Relaxed crystal structures

ZnGe4Se5 (R3m), relaxed in r2SCAN+rVV10:
{"group": "R3m", "cell": {"a": 3.923, "c": 52.336}, "sites": [["Zn", "3a", 0, 0, 0], ["Ge", "3a", 0, 0, 0.7397], ["Ge", "3a", 0, 0, 0.139], ["Ge", "3a", 0, 0, 0.5381], ["Ge", "3a", 0, 0, 0.9377], ["Se", "3a", 0, 0, 0.0478], ["Se", "3a", 0, 0, 0.4465], ["Se", "3a", 0, 0, 0.8456], ["Se", "3a", 0, 0, 0.245], ["Se", "3a", 0, 0, 0.65]]}

Zn2Ge3Te5 (R3m), relaxed in r2SCAN+rVV10:
{"group": "R3m", "cell": {"a": 4.238, "c": 53.41}, "sites": [["Zn", "3a", 0, 0, 0], ["Zn", "3a", 0, 0, 0.3994], ["Ge", "3a", 0, 0, 0.809], ["Ge", "3a", 0, 0, 0.5416], ["Ge", "3a", 0, 0, 0.2742], ["Te", "3a", 0, 0, 0.0495], ["Te", "3a", 0, 0, 0.4491], ["Te", "3a", 0, 0, 0.1809], ["Te", "3a", 0, 0, 0.9137], ["Te", "3a", 0, 0, 0.6482]]}

Zn2Sn3Te5 (R3m), relaxed in r2SCAN+rVV10:
{"group": "R3m", "cell": {"a": 4.39, "c": 55.864}, "sites": [["Zn", "3a", 0, 0, 0], ["Zn", "3a", 0, 0, 0.395], ["Sn", "3a", 0, 0, 0.8046], ["Sn", "3a", 0, 0, 0.5401], ["Sn", "3a", 0, 0, 0.2755], ["Te", "3a", 0, 0, 0.0473], ["Te", "3a", 0, 0, 0.4426], ["Te", "3a", 0, 0, 0.1772], ["Te", "3a", 0, 0, 0.9127], ["Te", "3a", 0, 0, 0.6504]]}

Zn3SnGeTe5 (R3m), relaxed in r2SCAN+rVV10:
{"group": "R3m", "cell": {"a": 4.31, "c": 54.177}, "sites": [["Zn", "3a", 0, 0, 0], ["Zn", "3a", 0, 0, 0.7313], ["Zn", "3a", 0, 0, 0.4626], ["Sn", "3a", 0, 0, 0.2086], ["Ge", "3a", 0, 0, 0.6098], ["Te", "3a", 0, 0, 0.0487], ["Te", "3a", 0, 0, 0.7803], ["Te", "3a", 0, 0, 0.5116], ["Te", "3a", 0, 0, 0.9169], ["Te", "3a", 0, 0, 0.3157]]}

MgZnGe3Te5 (R3m), relaxed in r2SCAN+rVV10:
{"group": "R3m", "cell": {"a": 4.277, "c": 54.255}, "sites": [["Mg", "3a", 0, 0, 0], ["Zn", "3a", 0, 0, 0.4013], ["Ge", "3a", 0, 0, 0.8093], ["Ge", "3a", 0, 0, 0.5402], ["Ge", "3a", 0, 0, 0.2714], ["Te", "3a", 0, 0, 0.0516], ["Te", "3a", 0, 0, 0.4501], ["Te", "3a", 0, 0, 0.1801], ["Te", "3a", 0, 0, 0.9113], ["Te", "3a", 0, 0, 0.6446]]}

Zn3Ge2Te5 (R3m), relaxed in r2SCAN+rVV10:
{"group": "R3m", "cell": {"a": 4.261, "c": 105.858}, "sites": [["Zn", "3a", 0, 0, 0], ["Zn", "3a", 0, 0, 0.3666], ["Zn", "3a", 0, 0, 0.7333], ["Zn", "3a", 0, 0, 0.1001], ["Zn", "3a", 0, 0, 0.4668], ["Zn", "3a", 0, 0, 0.8335], ["Ge", "3a", 0, 0, 0.2051], ["Ge", "3a", 0, 0, 0.9047], ["Ge", "3a", 0, 0, 0.6042], ["Ge", "3a", 0, 0, 0.3038], ["Te", "3a", 0, 0, 0.0248], ["Te", "3a", 0, 0, 0.3916], ["Te", "3a", 0, 0, 0.7583], ["Te", "3a", 0, 0, 0.125], ["Te", "3a", 0, 0, 0.4918], ["Te", "3a", 0, 0, 0.8584], ["Te", "3a", 0, 0, 0.5575], ["Te", "3a", 0, 0, 0.2571], ["Te", "3a", 0, 0, 0.9568], ["Te", "3a", 0, 0, 0.6573]]}

Zn3Ge2Te5 (Cm), relaxed in r2SCAN+rVV10:
{"group": "Im", "cell": {"a": 4.352, "b": 4.281, "c": 30.829, "beta": 96.66}, "sites": [["Zn", "2a", 0.5, 0, 0.5479], ["Zn", "2a", 0.5356, 0, 0.1484], ["Zn", "2a", 0.6742, 0, 0.7468], ["Ge", "2a", 0.4423, 0, 0.3416], ["Ge", "2a", -0.0891, 0, 0.9211], ["Te", "2a", -0.1918, 0, 0.0044], ["Te", "2a", 0.0238, 0, 0.5996], ["Te", "2a", 0.082, 0, 0.1987], ["Te", "2a", 0.2003, 0, 0.7988], ["Te", "2a", -0.1773, 0, 0.4172]]}

Zn3Sn2Te5 (Cm), relaxed in r2SCAN+rVV10:
{"group": "Im", "cell": {"a": 4.428, "b": 4.415, "c": 31.3, "beta": 98.01}, "sites": [["Zn", "2a", 0.5, 0, 0.5479], ["Zn", "2a", 0.6466, 0, 0.145], ["Zn", "2a", 0.6934, 0, 0.7397], ["Sn", "2a", 0.136, 0, 0.3353], ["Sn", "2a", -0.0675, 0, 0.9173], ["Te", "2a", 0.1143, 0, 0.0079], ["Te", "2a", 0.0717, 0, 0.5988], ["Te", "2a", 0.1914, 0, 0.1939], ["Te", "2a", 0.2594, 0, 0.7908], ["Te", "2a", -0.0944, 0, 0.4173]]}
